Relaxed structures: NiAl(110) on HfO2(001) (tetragonal zirconia structure)

The metal film is strained to fit the substrate, and the learned potential PET-MAD placed it. DFT then relaxed the substrate's upper half and the film's two nearest planes, with the rest of the film rigid.

The substrate's slab alone (20 Hf and 40 O atoms), relaxed in r2SCAN+rVV10:
60
Lattice="3.5686 7.1372 0 -7.1372 3.5686 0 0 0 29.2457" pbc="T T F"
O -5.413 3.571 5.5
O -1.844 3.571 5.5
O 1.724 3.571 5.5
O -1.844 7.14 5.5
O 1.724 7.14 5.5
Hf -3.631 3.571 6.44
Hf -0.062 3.571 6.44
Hf -3.631 7.139 6.44
Hf -0.063 7.139 6.44
Hf 3.506 7.139 6.44
O -0.059 1.786 7.373
O -3.628 5.355 7.373
O -0.059 5.355 7.373
O -3.628 8.924 7.373
O -0.059 8.924 7.373
O -5.396 3.57 8.092
O -1.828 3.57 8.092
O 1.741 3.57 8.092
O -1.828 7.139 8.092
O 1.741 7.139 8.092
Hf -1.78 1.786 9.068
Hf -5.349 5.355 9.068
Hf -1.78 5.355 9.068
Hf 1.788 5.355 9.068
Hf -1.78 8.923 9.068
O -3.569 1.784 10.091
O 0 1.784 10.091
O -3.569 5.353 10.091
O 0 5.353 10.091
O -3.569 8.921 10.091
O -5.345 3.565 10.715
O -1.776 3.564 10.721
O -5.341 7.137 10.711
O -1.778 7.134 10.716
O 1.791 7.136 10.72
Hf -3.571 3.559 11.703
Hf 0.006 3.561 11.698
Hf -3.569 7.129 11.706
Hf -0.004 7.129 11.701
Hf -3.568 10.703 11.703
O -3.503 1.775 12.665
O 0.108 1.781 12.659
O -3.488 5.342 12.664
O 0.073 5.344 12.662
O -3.486 8.919 12.672
O -5.236 3.563 13.415
O -1.677 3.553 13.426
O -5.232 7.132 13.406
O -1.674 7.127 13.412
O 1.9 7.144 13.41
Hf -5.226 5.348 14.335
Hf -1.652 5.344 14.337
Hf 1.922 5.352 14.328
Hf -1.656 8.915 14.332
Hf -1.663 1.778 14.356
O -3.454 1.771 15.279
O 0.124 1.779 15.275
O 0.133 5.345 15.265
O -3.444 5.351 15.269
O -3.443 8.924 15.271

The substrate's slab alone (20 Hf and 40 O atoms), relaxed in r2SCAN+rVV10:
60
Lattice="3.5686 7.1372 0 -7.1372 3.5686 0 0 0 29.2457" pbc="T T F"
O -5.413 3.571 5.5
O -1.844 3.571 5.5
O 1.724 3.571 5.5
O -1.844 7.14 5.5
O 1.724 7.14 5.5
Hf -3.631 3.571 6.44
Hf -0.062 3.571 6.44
Hf -3.631 7.139 6.44
Hf -0.063 7.139 6.44
Hf 3.506 7.139 6.44
O -0.059 1.786 7.373
O -3.628 5.355 7.373
O -0.059 5.355 7.373
O -3.628 8.924 7.373
O -0.059 8.924 7.373
O -5.396 3.57 8.092
O -1.828 3.57 8.092
O 1.741 3.57 8.092
O -1.828 7.139 8.092
O 1.741 7.139 8.092
Hf -1.78 1.786 9.068
Hf -5.349 5.355 9.068
Hf -1.78 5.355 9.068
Hf 1.788 5.355 9.068
Hf -1.78 8.923 9.068
O -3.569 1.784 10.091
O 0 1.784 10.091
O -3.569 5.353 10.091
O 0 5.353 10.091
O -3.569 8.921 10.091
O -5.353 3.568 10.707
O -1.785 3.568 10.707
O 1.784 3.568 10.707
O -1.785 7.136 10.707
O 1.784 7.136 10.707
Hf -3.566 3.564 11.695
Hf 0.002 3.564 11.695
Hf -3.566 7.133 11.695
Hf 0.002 7.133 11.695
Hf -3.566 10.701 11.695
O -0.025 1.78 12.658
O -3.594 5.348 12.658
O -0.025 5.348 12.658
O -3.594 8.917 12.658
O -0.025 8.917 12.658
O -5.393 3.564 13.403
O -1.825 3.564 13.403
O 1.744 3.564 13.403
O -1.825 7.132 13.403
O 1.744 7.132 13.403
Hf -1.835 1.779 14.329
Hf -5.404 5.348 14.329
Hf -1.836 5.348 14.329
Hf 1.733 5.348 14.329
Hf -1.836 8.917 14.329
O -0.048 1.779 15.264
O -3.617 5.348 15.264
O -0.048 5.348 15.264
O -3.617 8.917 15.264
O -0.048 8.917 15.264

The strained film alone (24 Al and 24 Ni atoms), relaxed in r2SCAN+rVV10:
48
Lattice="3.5686 7.1372 0 -7.1372 3.5686 0 0 0 29.2457" pbc="T T F"
Al 0.647 3.135 17.202
Al -1.732 4.324 17.202
Al -4.111 5.514 17.202
Al 2.431 6.703 17.202
Al 0.052 7.893 17.202
Al -2.327 9.082 17.202
Ni -1.435 1.945 17.451
Ni -3.814 3.134 17.451
Ni -6.193 4.324 17.451
Ni 0.35 5.513 17.451
Ni -2.03 6.703 17.451
Ni -4.409 7.893 17.451
Al -0.247 1.347 19.43
Al -2.625 2.537 19.43
Al -5.005 3.726 19.43
Ni -0.544 3.726 19.428
Ni -2.923 4.916 19.428
Al 1.538 4.916 19.43
Ni -5.302 6.106 19.428
Al -0.841 6.105 19.43
Al -3.22 7.295 19.43
Ni 1.241 7.295 19.428
Ni -1.138 8.485 19.428
Ni -3.518 9.674 19.428
Ni -1.437 1.94 21.511
Ni -3.816 3.13 21.511
Al 0.645 3.13 21.511
Ni -6.195 4.319 21.511
Al -1.734 4.319 21.511
Al -4.113 5.509 21.511
Ni 0.348 5.509 21.511
Ni -2.031 6.698 21.511
Al 2.429 6.698 21.511
Ni -4.411 7.888 21.511
Al 0.05 7.888 21.511
Al -2.329 9.077 21.511
Al -0.247 1.346 23.531
Al -2.626 2.535 23.531
Al -5.005 3.725 23.531
Ni -0.545 3.725 23.531
Ni -2.924 4.914 23.531
Al 1.537 4.914 23.531
Ni -5.303 6.104 23.531
Al -0.842 6.104 23.531
Al -3.221 7.293 23.531
Ni 1.24 7.293 23.531
Ni -1.139 8.483 23.531
Ni -3.519 9.672 23.531
